Relaxed surfaces of ZnAg2In2S5 (C2221)

Miller indices refer to the conventional cell with roughly a = 27.6 Å, b = 5.8 Å, c = 5.8 Å. A slab's termination, or an adsorbate's site, needn't be the most stable one. Unless it was free, the lattice is the bulk crystal's, which may come from another functional.

A (011) slab (24 Ag, 24 In, 60 S and 12 Zn atoms), relaxed in r2SCAN+rVV10:
120
Lattice="8.0942 0 0 0 28.2781 0 0 0 24.6058" pbc="T T F"
S 4.138 0.314 6.578
S 8.084 16.998 6.593
S 4.076 11.104 6.792
S 0.002 6.22 6.976
S 0.008 0.132 7.223
S 4.076 16.825 7.208
S 0.05 22.386 7.17
S 4.081 22.416 7.192
S 4.007 5.996 7.41
S 0 11.042 7.421
In 6.186 17.956 7.625
In 5.991 1.249 7.711
Ag 2.223 1.256 7.746
Ag 1.893 18.039 7.704
In 2.169 12.089 7.778
In 2.049 23.526 7.79
Ag 6.13 23.659 7.808
Zn 1.909 6.927 7.946
Zn 6.147 6.862 7.898
Ag 5.893 12.263 7.933
Ag 4.146 27.342 8.725
Ag 8.076 15.81 8.77
Ag 0.07 4.834 9.036
S 2.194 25.62 9.033
Ag 4.06 10.081 9.075
S 1.949 14.114 9.148
S 6.134 19.89 9.119
Zn 0.021 21.17 9.126
Zn 4.131 21.151 9.108
S 6.142 3.169 9.222
In 0.089 26.921 9.177
In 4.028 4.469 9.345
In 4.011 15.477 9.263
S 2.07 19.955 9.271
S 6.074 25.626 9.302
S 1.979 3.097 9.399
In 8.03 9.765 9.513
S 6.124 14.187 9.463
S 5.988 8.397 9.596
S 2.052 8.469 9.644
Ag 2.114 23.968 10.984
S 4.015 0.079 11.124
S 0.143 16.946 11.137
S 0.024 22.506 11.101
S 4.171 22.467 11.088
S 0.062 0.055 11.222
Ag 6.098 1.54 11.174
Ag 6.155 18.397 11.193
In 6.129 24 11.195
In 2.028 1.545 11.345
Ag 2.038 12.771 11.293
S 4.051 16.979 11.251
In 2.088 18.478 11.26
S 4.058 5.833 11.435
S 0.003 5.878 11.412
S 4.114 11.28 11.379
Zn 2.048 7.1 11.544
Zn 6.057 7.095 11.544
S 0 11.258 11.497
In 6.115 12.742 11.494
Zn 0.067 21.239 13.061
Zn 4.151 21.234 13.061
S 2.114 25.397 13.109
In 4.093 26.881 13.112
S 2.111 20.017 13.194
S 6.151 19.972 13.171
S 6.094 25.42 13.227
In 0.026 4.338 13.346
In 0.087 15.684 13.26
Ag 0.077 26.91 13.313
S 6.157 2.84 13.355
Ag 4.053 4.258 13.413
In 4.08 9.86 13.411
S 2.052 14.194 13.384
Ag 4.111 15.68 13.431
S 1.972 2.807 13.469
S 6.037 8.328 13.518
S 2.09 8.367 13.505
S 6.194 14.218 13.481
Ag 0.001 9.829 13.622
S 4.22 22.536 15.009
S 0.062 22.608 14.962
S 4.085 0.048 15.143
In 2.178 23.904 15.092
S 0.135 17.236 15.206
In 6.198 1.338 15.343
S 0.044 5.816 15.335
S 4.135 11.487 15.304
In 6.18 18.608 15.261
In 2.025 12.782 15.429
S 4.067 17.308 15.384
S 4.075 5.751 15.487
Zn 2.093 7.031 15.48
Zn 6.077 7.012 15.498
Ag 6.149 24.22 15.531
S 0.166 28.253 15.458
S 8.015 11.481 15.573
Ag 2.045 18.973 15.57
Ag 2.132 1.671 15.836
Ag 6.063 13.203 15.88
Zn 4.062 21.002 16.708
Zn 0.206 21.066 16.66
Ag 4.316 26.403 16.672
In 0.066 9.387 16.816
Ag 4.079 9.52 16.798
In 8.04 26.228 16.828
Ag 0.222 3.9 16.902
In 4.217 15.388 16.895
Ag 7.985 15.395 16.86
In 4.023 3.817 16.98
S 6.202 20.135 17.196
S 2.114 25.181 17.184
S 6.132 2.685 17.398
S 2.064 8.247 17.436
S 6.128 8.277 17.414
S 2.106 14.271 17.383
S 2.112 20.359 17.63
S 6.132 25.243 17.814
S 2.125 2.859 18.012
S 6.071 14.453 18.028

A (401) slab (12 Ag, 12 In, 30 S and 6 Zn atoms), relaxed in r2SCAN+rVV10 with the first 22 atoms held:
60
Lattice="5.7051 0 0 -2.8526 18.215 0 0 0 27.5632" pbc="T T F"
S 4.286 2.234 11.449
Ag 0 4.314 11.657
S 4.217 6.335 11.865
Ag 0 8.355 12.073
S -1.419 10.435 12.281
In 0 12.445 12.45
S -1.383 14.487 12.617
Zn 0 16.365 12.965
S -1.469 18.184 13.312
Ag 2.853 2.009 13.529
S 1.419 4.091 13.735
In 2.853 6.095 13.909
S 1.488 8.145 14.094
In 2.853 10.194 14.278
S 1.419 12.198 14.452
Ag 2.853 14.281 14.658
S 1.383 16.321 14.875
Zn 2.853 18.14 15.222
S 4.322 1.803 15.571
In 0 3.844 15.737
S 4.286 5.854 15.906
Ag 0 7.934 16.114
S 3.841 2.734 7.076
Ag -0.086 1.461 7.923
S 4.297 6.851 7.852
S -1.169 10.96 7.926
Ag -0.424 4.48 8.039
In -0.315 8.858 8.648
S -1.753 14.538 8.652
Zn -0.401 12.806 9.026
S 1.528 0.38 9.269
In 2.964 2.45 9.333
Ag -0.264 16.221 9.487
S 1.481 4.464 9.627
In 2.838 6.483 9.807
Ag 3.09 10.756 9.978
S 1.608 8.637 10.102
S 1.413 12.662 10.441
Zn 2.895 14.569 10.671
S 1.502 16.426 11.141
In 0.04 0.264 11.261
S -1.479 9.998 16.322
S -1.277 13.933 16.64
Ag 0.272 11.814 16.695
In -0.029 16.092 16.911
S -1.422 18.087 17.078
Zn 2.897 1.709 17.51
S 1.434 3.595 17.733
S 1.645 7.619 18.049
In 2.506 13.724 18.087
Ag 3.096 5.501 18.236
In 2.909 9.75 18.438
Ag 2.377 17.931 18.673
S 1.461 11.708 18.892
S 1.332 15.664 18.929
Zn -0.368 3.397 19.153
S 4.008 1.644 19.49
In -0.289 7.373 19.519
S 4.587 5.253 20.236
S -1.218 9.444 20.254

A (310) slab (12 Ag, 12 In, 30 S and 6 Zn atoms), relaxed in r2SCAN+rVV10:
60
Lattice="5.7418 0 0 0 16.5271 0 0 0 29.359" pbc="T T F"
S 1.028 13.879 7.349
Ag 2.783 15.272 8.033
S 4.639 3.467 8.131
Ag 2.423 12.196 8.472
S 1.436 9.826 8.557
S 1.477 5.807 9.143
Zn 5.517 1.807 9.246
S 4.376 16.321 9.421
In 2.514 7.923 9.606
In 0.134 14.323 9.568
In 3.013 3.959 9.815
S 4.334 12.4 10.044
In 5.704 10.425 10.445
S 1.646 1.944 10.521
S 4.482 8.311 10.962
Zn 2.895 0.084 11.236
Ag 0.298 6.208 11.305
S 1.415 14.855 11.643
S 4.24 4.52 11.94
Ag 2.883 12.84 12.077
Ag 0.007 2.544 12.353
S 1.386 10.824 12.446
Ag 2.93 8.86 12.879
S 4.358 0.482 13.022
S 1.438 6.881 13.466
Zn 0.008 15.178 13.497
In 2.881 4.929 13.948
S 4.353 13.368 14.058
S 1.458 2.965 14.433
In 0.014 11.363 14.427
In 2.885 1.013 14.932
S 4.329 9.411 14.926
S 1.483 15.535 15.301
In 0.01 7.447 15.411
S 4.309 5.495 15.893
Zn 2.879 13.725 15.862
S 1.487 11.894 16.337
Ag 0.059 3.516 16.48
S 4.257 1.552 16.913
Ag 2.878 9.832 17.006
Ag 0.012 16.063 17.282
S 1.369 7.856 17.419
S 4.286 14.048 17.716
Ag 3.169 6.167 18.054
Zn 0.024 12.291 18.123
S 1.611 4.065 18.397
S 4.517 10.432 18.838
In 2.833 1.951 18.914
S 1.463 16.502 19.316
In 0.142 8.417 19.544
In 5.385 4.453 19.753
In 3.005 14.58 19.791
S 1.505 12.582 19.938
Zn 2.646 10.569 20.113
S 4.348 6.568 20.216
S 4.307 2.55 20.802
Ag 5.293 0.179 20.887
S 1.768 8.909 21.228
Ag 5.653 13.631 21.326
S 3.899 15.024 22.01

A (510) slab (12 Ag, 12 In, 30 S and 6 Zn atoms), relaxed in r2SCAN+rVV10:
60
Lattice="5.7418 0 0 0 20.0833 0 0 0 24.6762" pbc="T T F"
S 4.305 13.141 6.596
S 4.104 8.877 6.932
S 4.483 17.095 6.952
S 4.438 4.633 7.435
Ag 5.202 11 7.519
S 4.267 0.942 7.605
In 5.423 14.891 7.659
Ag 5.359 6.989 7.813
In 5.432 18.979 8.094
Zn 5.475 2.834 8.208
Ag 3.2 12.87 8.82
In 2.921 8.956 9.008
S 1.452 11.006 9.124
Ag 3.133 17.024 9.107
S 1.523 15.024 9.247
In 2.966 4.938 9.344
S 1.523 6.907 9.408
Zn 2.901 0.896 9.51
S 1.593 2.785 9.481
S 1.551 19.02 9.636
S 4.381 13.069 11.104
S 4.218 9.075 11.171
In 0.044 10.961 11.15
S 4.407 0.707 11.345
In 0.138 14.989 11.318
S 4.443 17.058 11.328
Ag 5.677 7.047 11.406
Ag 0.048 2.902 11.509
S 4.275 4.877 11.466
Zn 0.105 18.942 11.545
Zn 2.975 16.998 13.131
S 1.404 10.98 13.21
Ag 2.919 12.955 13.168
Ag 2.807 8.81 13.27
S 1.536 15.15 13.331
S 1.572 18.882 13.348
In 3.009 0.867 13.358
In 2.915 4.896 13.526
S 1.347 6.782 13.506
S 1.51 2.787 13.573
S 4.422 16.92 15.04
S 4.464 13.072 15.195
Zn 0.03 14.961 15.166
S 4.394 8.949 15.268
In 0.095 10.919 15.332
S 4.394 0.833 15.429
S 4.323 4.851 15.552
Ag 0.263 18.916 15.569
In 0.05 6.901 15.668
Ag 0.329 2.987 15.856
Zn 2.604 13.022 16.468
In 2.561 16.961 16.583
Ag 2.488 8.868 16.863
In 2.552 0.966 17.017
S 1.396 14.914 17.071
Ag 2.331 4.857 17.157
S 1.567 11.224 17.241
S 1.233 6.98 17.744
S 1.612 18.845 17.724
S 1.434 2.715 18.08
